Relaxed surfaces of Sc4NiRh3 (P4/mmm)

Miller indices refer to the conventional cell with roughly a = 3.2 Å, c = 13.2 Å. A slab's termination, or an adsorbate's site, needn't be the most stable one. Unless it was free, the lattice is the bulk crystal's, which may come from another functional.

A (104) slab (4 Ni, 12 Rh and 16 Sc atoms), relaxed in r2SCAN:
32
Lattice="3.1874 0 0 0 18.1016 0 0 0 21.7571" pbc="T T F"
Sc 0 5.692 7.425
Sc 0 10.261 7.44
Sc 0 14.769 7.428
Sc 0 1.144 7.456
Rh 1.594 3.407 7.632
Rh 1.594 7.984 7.633
Rh 1.594 12.558 7.698
Ni 1.594 16.97 7.76
Ni 1.594 14.777 9.65
Rh 1.594 1.124 9.699
Sc 0 3.424 9.738
Rh 1.594 5.697 9.704
Sc 0 7.971 9.734
Rh 1.594 10.254 9.719
Sc 0 16.965 9.748
Sc 0 12.522 9.781
Sc 0 1.151 12.023
Sc 0 5.697 12.019
Sc 0 10.258 12.009
Sc 0 14.702 11.976
Rh 1.594 16.969 12.038
Rh 1.594 3.425 12.053
Rh 1.594 7.998 12.058
Ni 1.594 12.447 12.107
Ni 1.594 10.254 13.997
Rh 1.594 1.138 14.124
Rh 1.594 5.715 14.125
Rh 1.594 14.665 14.059
Sc 0 3.429 14.332
Sc 0 7.978 14.301
Sc 0 12.454 14.329
Sc 0 16.962 14.317

A (104) slab with N added as an adsorbate (1 N, 8 Ni, 24 Rh and 32 Sc atoms), relaxed in r2SCAN with the first 32 atoms held:
65
Lattice="6.3747 0 0 0 18.1016 0 0 0 21.7571" pbc="T T F"
Sc 0 1.144 6.206
Sc 3.187 1.144 6.206
Sc 0 5.692 6.175
Sc 3.187 5.692 6.175
Sc 0 10.261 6.19
Sc 3.187 10.261 6.19
Sc 0 14.769 6.178
Sc 3.187 14.769 6.178
Rh 1.594 3.407 6.382
Rh 4.781 3.407 6.382
Rh 1.594 7.984 6.383
Rh 4.781 7.984 6.383
Rh 1.594 12.558 6.448
Rh 4.781 12.558 6.448
Ni 1.594 16.97 6.51
Ni 4.781 16.97 6.51
Rh 1.594 1.124 8.449
Rh 4.781 1.124 8.449
Ni 1.594 14.777 8.4
Ni 4.781 14.777 8.4
Sc 0 3.424 8.488
Sc 3.187 3.424 8.488
Rh 1.594 5.697 8.454
Rh 4.781 5.697 8.454
Sc 0 7.971 8.484
Sc 3.187 7.971 8.484
Rh 1.594 10.254 8.469
Rh 4.781 10.254 8.469
Sc 0 12.522 8.531
Sc 3.187 12.522 8.531
Sc 0 16.965 8.498
Sc 3.187 16.965 8.498
Sc 3.187 10.256 10.735
Sc 0 14.694 10.734
Sc 3.187 14.723 10.724
Sc 0 1.153 10.775
Sc 3.187 1.154 10.778
Rh 1.592 3.425 10.805
Rh 4.783 3.425 10.805
Sc 0 5.713 10.78
Sc 3.187 5.685 10.766
Rh 1.605 7.985 10.806
Rh 4.77 7.985 10.806
Sc 0 10.254 10.837
Ni 1.611 12.478 10.837
Ni 4.764 12.478 10.837
Rh 1.592 16.975 10.793
Rh 4.782 16.975 10.793
Rh 1.573 14.69 12.811
Rh 4.802 14.69 12.811
Rh 1.599 1.134 12.88
Rh 4.775 1.134 12.88
Rh 1.571 5.69 12.876
Rh 4.804 5.69 12.876
Ni 1.893 10.247 12.872
Ni 4.481 10.247 12.872
Sc 0 3.411 13.094
Sc 3.187 3.442 13.089
Sc 3.187 7.887 13.065
Sc 0 8.112 13.075
N 0 10.243 13.051
Sc 0 12.362 13.116
Sc 3.187 12.558 13.093
Sc 0 16.985 13.086
Sc 3.187 16.958 13.081

A (104) slab with O added as an adsorbate (8 Ni, 1 O, 24 Rh and 32 Sc atoms), relaxed in r2SCAN with the first 32 atoms held:
65
Lattice="6.3747 0 0 0 18.1016 0 0 0 21.7571" pbc="T T F"
Sc 0 1.144 6.206
Sc 3.187 1.144 6.206
Sc 0 5.692 6.175
Sc 3.187 5.692 6.175
Sc 0 10.261 6.19
Sc 3.187 10.261 6.19
Sc 0 14.769 6.178
Sc 3.187 14.769 6.178
Rh 1.594 3.407 6.382
Rh 4.781 3.407 6.382
Rh 1.594 7.984 6.383
Rh 4.781 7.984 6.383
Rh 1.594 12.558 6.448
Rh 4.781 12.558 6.448
Ni 1.594 16.97 6.51
Ni 4.781 16.97 6.51
Rh 1.594 1.124 8.449
Rh 4.781 1.124 8.449
Ni 1.594 14.777 8.4
Ni 4.781 14.777 8.4
Sc 0 3.424 8.488
Sc 3.187 3.424 8.488
Rh 1.594 5.697 8.454
Rh 4.781 5.697 8.454
Sc 0 7.971 8.484
Sc 3.187 7.971 8.484
Rh 1.594 10.254 8.469
Rh 4.781 10.254 8.469
Sc 0 12.522 8.531
Sc 3.187 12.522 8.531
Sc 0 16.965 8.498
Sc 3.187 16.965 8.498
Sc 3.187 10.258 10.726
Sc 0 14.706 10.723
Sc 3.187 14.731 10.721
Sc 0 1.153 10.773
Sc 3.187 1.154 10.778
Rh 1.594 3.423 10.807
Rh 4.781 3.423 10.807
Sc 0 5.703 10.77
Sc 3.187 5.679 10.762
Rh 1.594 7.989 10.812
Rh 4.781 7.989 10.812
Sc 0 10.248 10.84
Ni 1.579 12.475 10.838
Ni 4.796 12.475 10.838
Rh 1.594 16.978 10.796
Rh 4.781 16.978 10.796
Rh 1.558 14.686 12.81
Rh 4.817 14.686 12.81
Rh 1.602 1.135 12.883
Rh 4.773 1.135 12.883
Rh 1.557 5.695 12.875
Rh 4.818 5.695 12.875
Ni 1.958 10.243 12.879
Ni 4.416 10.243 12.879
Sc 0 8.084 13.044
O 0 10.23 13.034
Sc 0 3.4 13.097
Sc 3.187 3.44 13.093
Sc 3.187 7.839 13.073
Sc 0 12.373 13.07
Sc 3.187 12.601 13.092
Sc 0 16.995 13.09
Sc 3.187 16.962 13.087

A (104) slab with O added as an adsorbate (8 Ni, 1 O, 24 Rh and 32 Sc atoms), relaxed in r2SCAN with the first 32 atoms held:
65
Lattice="6.3747 0 0 0 18.1016 0 0 0 21.7571" pbc="T T F"
Sc 0 1.144 6.206
Sc 3.187 1.144 6.206
Sc 0 5.692 6.175
Sc 3.187 5.692 6.175
Sc 0 10.261 6.19
Sc 3.187 10.261 6.19
Sc 0 14.769 6.178
Sc 3.187 14.769 6.178
Rh 1.594 3.407 6.382
Rh 4.781 3.407 6.382
Rh 1.594 7.984 6.383
Rh 4.781 7.984 6.383
Rh 1.594 12.558 6.448
Rh 4.781 12.558 6.448
Ni 1.594 16.97 6.51
Ni 4.781 16.97 6.51
Rh 1.594 1.124 8.449
Rh 4.781 1.124 8.449
Ni 1.594 14.777 8.4
Ni 4.781 14.777 8.4
Sc 0 3.424 8.488
Sc 3.187 3.424 8.488
Rh 1.594 5.697 8.454
Rh 4.781 5.697 8.454
Sc 0 7.971 8.484
Sc 3.187 7.971 8.484
Rh 1.594 10.254 8.469
Rh 4.781 10.254 8.469
Sc 0 12.522 8.531
Sc 3.187 12.522 8.531
Sc 0 16.965 8.498
Sc 3.187 16.965 8.498
Sc 3.195 14.693 10.746
Sc 6.367 14.693 10.746
Sc 0.001 1.147 10.769
Sc 3.187 1.147 10.769
Rh 1.594 3.416 10.801
Rh 4.781 3.418 10.801
Sc 0.001 5.685 10.76
Sc 3.186 5.685 10.76
Rh 1.594 8.011 10.84
Rh 4.781 7.984 10.808
Sc 0 10.257 10.761
Sc 3.188 10.257 10.761
Ni 1.594 12.487 10.767
Rh 1.594 16.975 10.778
Rh 4.781 16.972 10.782
Ni 4.781 12.438 10.865
Ni 4.781 10.211 12.702
Ni 1.594 10.03 12.829
Rh 4.781 14.72 12.84
Rh 1.594 14.756 12.788
Rh 1.594 1.136 12.876
Rh 4.781 1.137 12.876
Rh 1.594 5.675 12.877
Rh 4.781 5.674 12.875
Sc 0.002 3.406 13.094
Sc 3.185 3.406 13.094
Sc 3.197 7.899 13.06
Sc 6.365 7.899 13.06
Sc 3.191 16.977 13.078
Sc 6.371 16.977 13.078
Sc 0.052 12.426 13.177
Sc 3.135 12.426 13.177
O 1.594 11.511 13.986

A (104) slab with O added as an adsorbate (8 Ni, 1 O, 24 Rh and 32 Sc atoms), relaxed in r2SCAN with the first 32 atoms held:
65
Lattice="6.3747 0 0 0 18.1016 0 0 0 21.7571" pbc="T T F"
Sc 0 1.144 6.206
Sc 3.187 1.144 6.206
Sc 0 5.692 6.175
Sc 3.187 5.692 6.175
Sc 0 10.261 6.19
Sc 3.187 10.261 6.19
Sc 0 14.769 6.178
Sc 3.187 14.769 6.178
Rh 1.594 3.407 6.382
Rh 4.781 3.407 6.382
Rh 1.594 7.984 6.383
Rh 4.781 7.984 6.383
Rh 1.594 12.558 6.448
Rh 4.781 12.558 6.448
Ni 1.594 16.97 6.51
Ni 4.781 16.97 6.51
Rh 1.594 1.124 8.449
Rh 4.781 1.124 8.449
Ni 1.594 14.777 8.4
Ni 4.781 14.777 8.4
Sc 0 3.424 8.488
Sc 3.187 3.424 8.488
Rh 1.594 5.697 8.454
Rh 4.781 5.697 8.454
Sc 0 7.971 8.484
Sc 3.187 7.971 8.484
Rh 1.594 10.254 8.469
Rh 4.781 10.254 8.469
Sc 0 12.522 8.531
Sc 3.187 12.522 8.531
Sc 0 16.965 8.498
Sc 3.187 16.965 8.498
Sc 0.001 14.706 10.728
Sc 3.187 14.706 10.728
Sc 0 1.14 10.764
Sc 3.187 1.14 10.764
Rh 1.594 3.418 10.803
Rh 4.781 3.406 10.795
Sc -0.001 5.703 10.789
Sc 3.188 5.703 10.789
Rh 1.594 8.001 10.796
Rh 4.781 8 10.813
Sc 3.194 10.239 10.763
Sc 6.368 10.239 10.763
Ni 1.594 12.448 10.844
Ni 4.781 12.45 10.842
Rh 1.594 16.96 10.787
Rh 4.781 16.962 10.786
Ni 1.594 10.37 12.696
Rh 4.781 5.65 12.841
Ni 4.781 10.312 12.755
Rh 1.594 14.677 12.817
Rh 4.781 14.678 12.816
Rh 1.594 1.093 12.871
Rh 4.781 1.092 12.873
Rh 1.594 5.504 12.898
Sc 0.006 3.371 13.083
Sc 3.181 3.371 13.083
Sc 3.19 12.477 13.075
Sc 6.372 12.477 13.075
Sc -0.001 16.955 13.087
Sc 3.188 16.955 13.087
Sc 0.05 7.994 13.178
Sc 3.137 7.994 13.178
O 1.594 7.28 14.12

A (104) slab (8 Ni, 24 Rh and 32 Sc atoms), relaxed in r2SCAN with the first 32 atoms held:
64
Lattice="6.3747 0 0 0 18.1016 0 0 0 21.7571" pbc="T T F"
Sc 0 1.144 6.206
Sc 3.187 1.144 6.206
Sc 0 5.692 6.175
Sc 3.187 5.692 6.175
Sc 0 10.261 6.19
Sc 3.187 10.261 6.19
Sc 0 14.769 6.178
Sc 3.187 14.769 6.178
Rh 1.594 3.407 6.382
Rh 4.781 3.407 6.382
Rh 1.594 7.984 6.383
Rh 4.781 7.984 6.383
Rh 1.594 12.558 6.448
Rh 4.781 12.558 6.448
Ni 1.594 16.97 6.51
Ni 4.781 16.97 6.51
Rh 1.594 1.124 8.449
Rh 4.781 1.124 8.449
Ni 1.594 14.777 8.4
Ni 4.781 14.777 8.4
Sc 0 3.424 8.488
Sc 3.187 3.424 8.488
Rh 1.594 5.697 8.454
Rh 4.781 5.697 8.454
Sc 0 7.971 8.484
Sc 3.187 7.971 8.484
Rh 1.594 10.254 8.469
Rh 4.781 10.254 8.469
Sc 0 12.522 8.531
Sc 3.187 12.522 8.531
Sc 0 16.965 8.498
Sc 3.187 16.965 8.498
Sc 0 14.706 10.736
Sc 3.187 14.706 10.735
Sc 0 1.152 10.777
Sc 3.187 1.152 10.777
Rh 1.594 3.426 10.809
Rh 4.781 3.426 10.809
Sc 0 5.698 10.772
Sc 3.187 5.697 10.772
Rh 1.594 7.998 10.811
Rh 4.781 7.998 10.811
Sc 0 10.256 10.761
Sc 3.187 10.256 10.761
Rh 1.594 16.97 10.795
Rh 4.781 16.97 10.795
Ni 1.594 12.449 10.857
Ni 4.781 12.449 10.857
Ni 1.593 10.256 12.748
Ni 4.782 10.256 12.748
Rh 1.594 14.666 12.819
Rh 4.781 14.666 12.819
Rh 1.594 1.135 12.879
Rh 4.781 1.135 12.879
Rh 1.594 5.716 12.878
Rh 4.781 5.716 12.878
Sc 0 3.429 13.09
Sc 3.187 3.428 13.09
Sc 0 7.983 13.058
Sc 3.187 7.983 13.058
Sc 3.187 12.45 13.085
Sc 0 12.45 13.085
Sc 0 16.966 13.081
Sc 3.187 16.967 13.081

A (104) slab (8 Ni, 24 Rh and 32 Sc atoms), relaxed in HSE06+D4 with the first 32 atoms held:
64
Lattice="6.3747 0 0 0 18.1016 0 0 0 21.7571" pbc="T T F"
Sc 0 1.144 6.206
Sc 3.187 1.144 6.206
Sc 0 5.692 6.175
Sc 3.187 5.692 6.175
Sc 0 10.261 6.19
Sc 3.187 10.261 6.19
Sc 0 14.769 6.178
Sc 3.187 14.769 6.178
Rh 1.594 3.407 6.382
Rh 4.781 3.407 6.382
Rh 1.594 7.984 6.383
Rh 4.781 7.984 6.383
Rh 1.594 12.558 6.448
Rh 4.781 12.558 6.448
Ni 1.594 16.97 6.51
Ni 4.781 16.97 6.51
Rh 1.594 1.124 8.449
Rh 4.781 1.124 8.449
Ni 1.594 14.777 8.4
Ni 4.781 14.777 8.4
Sc 0 3.424 8.488
Sc 3.187 3.424 8.488
Rh 1.594 5.697 8.454
Rh 4.781 5.697 8.454
Sc 0 7.971 8.484
Sc 3.187 7.971 8.484
Rh 1.594 10.254 8.469
Rh 4.781 10.254 8.469
Sc 0 12.522 8.531
Sc 3.187 12.522 8.531
Sc 0 16.965 8.498
Sc 3.187 16.965 8.498
Sc 0 1.164 10.704
Sc 3.187 1.164 10.704
Rh 1.594 3.428 10.75
Rh 4.781 3.428 10.75
Sc 0 5.695 10.699
Sc 3.187 5.695 10.699
Rh 1.594 7.99 10.747
Rh 4.781 7.99 10.747
Sc 0 10.249 10.723
Sc 3.187 10.249 10.723
Sc 0 14.721 10.668
Sc 3.187 14.721 10.668
Rh 1.594 16.984 10.741
Rh 4.781 16.984 10.741
Ni 1.594 12.456 10.778
Ni 4.781 12.456 10.778
Ni 1.594 10.255 12.683
Ni 4.781 10.255 12.683
Rh 1.594 14.689 12.727
Rh 4.781 14.689 12.727
Rh 1.594 1.147 12.783
Rh 4.781 1.147 12.783
Rh 1.594 5.717 12.775
Rh 4.781 5.717 12.775
Sc 0 3.436 12.994
Sc 3.187 3.436 12.994
Sc 0 7.974 12.966
Sc 3.187 7.974 12.966
Sc 0 12.467 12.979
Sc 3.187 12.467 12.979
Sc 0 16.981 12.992
Sc 3.187 16.981 12.992

A (104) slab with N added as an adsorbate (1 N, 8 Ni, 24 Rh and 32 Sc atoms), relaxed in HSE06+D4 with the first 32 atoms held:
65
Lattice="6.3747 0 0 0 18.1016 0 0 0 21.7571" pbc="T T F"
Sc 0 1.144 6.206
Sc 3.187 1.144 6.206
Sc 0 5.692 6.175
Sc 3.187 5.692 6.175
Sc 0 10.261 6.19
Sc 3.187 10.261 6.19
Sc 0 14.769 6.178
Sc 3.187 14.769 6.178
Rh 1.594 3.407 6.382
Rh 4.781 3.407 6.382
Rh 1.594 7.984 6.383
Rh 4.781 7.984 6.383
Rh 1.594 12.558 6.448
Rh 4.781 12.558 6.448
Ni 1.594 16.97 6.51
Ni 4.781 16.97 6.51
Rh 1.594 1.124 8.449
Rh 4.781 1.124 8.449
Ni 1.594 14.777 8.4
Ni 4.781 14.777 8.4
Sc 0 3.424 8.488
Sc 3.187 3.424 8.488
Rh 1.594 5.697 8.454
Rh 4.781 5.697 8.454
Sc 0 7.971 8.484
Sc 3.187 7.971 8.484
Rh 1.594 10.254 8.469
Rh 4.781 10.254 8.469
Sc 0 12.522 8.531
Sc 3.187 12.522 8.531
Sc 0 16.965 8.498
Sc 3.187 16.965 8.498
Sc 0 1.162 10.711
Sc 3.187 1.163 10.712
Rh 1.592 3.429 10.746
Rh 4.783 3.429 10.746
Sc 0 5.718 10.717
Sc 3.187 5.688 10.704
Rh 1.606 7.981 10.745
Rh 4.768 7.981 10.745
Sc 3.187 10.253 10.709
Sc 0 14.698 10.675
Sc 3.187 14.733 10.663
Rh 1.592 16.985 10.74
Rh 4.782 16.985 10.74
Sc 0 10.253 10.786
Ni 1.613 12.496 10.751
Ni 4.762 12.496 10.751
Rh 1.577 14.701 12.726
Rh 4.798 14.701 12.726
Rh 1.597 1.145 12.792
Rh 4.778 1.145 12.792
Rh 1.575 5.699 12.784
Rh 4.8 5.699 12.784
Ni 1.906 10.25 12.833
Ni 4.468 10.25 12.833
N 0 10.257 12.933
Sc 0 3.426 13.002
Sc 3.187 3.451 12.996
Sc 3.187 7.895 12.988
Sc 0 8.143 12.985
Sc 0 12.347 13.027
Sc 3.187 12.566 12.999
Sc 0 16.99 13.003
Sc 3.187 16.973 12.998

A (104) slab with O added as an adsorbate (8 Ni, 1 O, 24 Rh and 32 Sc atoms), relaxed in HSE06+D4 with the first 32 atoms held:
65
Lattice="6.3747 0 0 0 18.1016 0 0 0 21.7571" pbc="T T F"
Sc 0 1.144 6.206
Sc 3.187 1.144 6.206
Sc 0 5.692 6.175
Sc 3.187 5.692 6.175
Sc 0 10.261 6.19
Sc 3.187 10.261 6.19
Sc 0 14.769 6.178
Sc 3.187 14.769 6.178
Rh 1.594 3.407 6.382
Rh 4.781 3.407 6.382
Rh 1.594 7.984 6.383
Rh 4.781 7.984 6.383
Rh 1.594 12.558 6.448
Rh 4.781 12.558 6.448
Ni 1.594 16.97 6.51
Ni 4.781 16.97 6.51
Rh 1.594 1.124 8.449
Rh 4.781 1.124 8.449
Ni 1.594 14.777 8.4
Ni 4.781 14.777 8.4
Sc 0 3.424 8.488
Sc 3.187 3.424 8.488
Rh 1.594 5.697 8.454
Rh 4.781 5.697 8.454
Sc 0 7.971 8.484
Sc 3.187 7.971 8.484
Rh 1.594 10.254 8.469
Rh 4.781 10.254 8.469
Sc 0 12.522 8.531
Sc 3.187 12.522 8.531
Sc 0 16.965 8.498
Sc 3.187 16.965 8.498
Sc 0.001 1.158 10.705
Sc 3.187 1.158 10.705
Rh 1.594 3.419 10.744
Rh 4.781 3.422 10.744
Sc 0.002 5.685 10.698
Sc 3.185 5.685 10.698
Sc 3.188 10.254 10.72
Sc 6.374 10.254 10.72
Ni 1.594 12.503 10.693
Sc 3.194 14.7 10.686
Sc 6.368 14.7 10.686
Rh 1.594 16.988 10.726
Rh 4.781 16.984 10.729
Rh 1.594 8.006 10.781
Rh 4.781 7.98 10.753
Ni 4.781 12.437 10.811
Ni 4.781 10.207 12.636
Rh 1.594 14.776 12.707
Rh 1.594 1.151 12.793
Rh 4.781 1.151 12.792
Rh 1.594 5.679 12.79
Rh 4.781 5.679 12.789
Ni 1.594 10.024 12.768
Rh 4.781 14.747 12.755
Sc 0.002 3.417 13.007
Sc 3.185 3.417 13.007
Sc 3.194 7.886 12.978
Sc 6.368 7.886 12.978
Sc 3.193 16.993 12.995
Sc 6.37 16.993 12.995
Sc 0.06 12.444 13.097
Sc 3.128 12.444 13.097
O 1.594 11.538 13.885

A (104) slab with O added as an adsorbate (8 Ni, 1 O, 24 Rh and 32 Sc atoms), relaxed in HSE06+D4 with the first 32 atoms held:
65
Lattice="6.3747 0 0 0 18.1016 0 0 0 21.7571" pbc="T T F"
Sc 0 1.144 6.206
Sc 3.187 1.144 6.206
Sc 0 5.692 6.175
Sc 3.187 5.692 6.175
Sc 0 10.261 6.19
Sc 3.187 10.261 6.19
Sc 0 14.769 6.178
Sc 3.187 14.769 6.178
Rh 1.594 3.407 6.382
Rh 4.781 3.407 6.382
Rh 1.594 7.984 6.383
Rh 4.781 7.984 6.383
Rh 1.594 12.558 6.448
Rh 4.781 12.558 6.448
Ni 1.594 16.97 6.51
Ni 4.781 16.97 6.51
Rh 1.594 1.124 8.449
Rh 4.781 1.124 8.449
Ni 1.594 14.777 8.4
Ni 4.781 14.777 8.4
Sc 0 3.424 8.488
Sc 3.187 3.424 8.488
Rh 1.594 5.697 8.454
Rh 4.781 5.697 8.454
Sc 0 7.971 8.484
Sc 3.187 7.971 8.484
Rh 1.594 10.254 8.469
Rh 4.781 10.254 8.469
Sc 0 12.522 8.531
Sc 3.187 12.522 8.531
Sc 0 16.965 8.498
Sc 3.187 16.965 8.498
Sc 0 1.164 10.712
Sc 3.187 1.165 10.714
Rh 1.594 3.431 10.749
Rh 4.781 3.431 10.749
Sc 0 5.709 10.71
Sc 3.187 5.687 10.705
Sc 3.187 10.256 10.694
Sc 0 14.711 10.667
Sc 3.187 14.737 10.666
Rh 1.594 16.988 10.742
Rh 4.781 16.988 10.742
Rh 1.593 7.992 10.752
Rh 4.782 7.992 10.752
Sc 0 10.251 10.781
Ni 1.582 12.488 10.761
Ni 4.793 12.488 10.761
Rh 1.564 14.699 12.729
Rh 4.81 14.699 12.729
Rh 1.599 1.149 12.797
Rh 4.776 1.149 12.797
Rh 1.563 5.714 12.786
Rh 4.812 5.714 12.786
Ni 1.947 10.249 12.833
Ni 4.428 10.249 12.833
O 0 10.246 12.943
Sc 0 3.421 13.006
Sc 3.187 3.449 13
Sc 3.187 7.864 13
Sc 0 8.098 12.963
Sc 0 12.381 12.985
Sc 3.187 12.598 13.009
Sc 0 16.998 13.008
Sc 3.187 16.982 13.004
